Relaxed crystal structures

AcPt3Ge2 (P6/mmm), relaxed in PBE:
{"group": "P6/mmm", "cell": {"a": 5.831, "c": 4.015}, "sites": [["Ac", "1a", 0, 0, 0], ["Ge", "2c", "1/3", "2/3", 0], ["Pt", "3g", 0.5, 0, 0.5]]}

Pt3TlGa2 (P6/mmm), relaxed in PBE:
{"group": "P6/mmm", "cell": {"a": 5.62, "c": 4.082}, "sites": [["Tl", "1a", 0, 0, 0], ["Ga", "2c", "1/3", "2/3", 0], ["Pt", "3g", 0.5, 0, 0.5]]}

AcPt3Zn2 (P6/mmm), relaxed in PBE:
{"group": "P6/mmm", "cell": {"a": 5.681, "c": 4.057}, "sites": [["Ac", "1a", 0, 0, 0], ["Zn", "2c", "1/3", "2/3", 0], ["Pt", "3g", 0.5, 0, 0.5]]}

LaPt3Zn2 (P6/mmm), relaxed in r2SCAN:
{"group": "P6/mmm", "cell": {"a": 5.58, "c": 3.996}, "sites": [["La", "1a", 0, 0, 0], ["Zn", "2c", "1/3", "2/3", 0], ["Pt", "3g", 0.5, 0, 0.5]]}
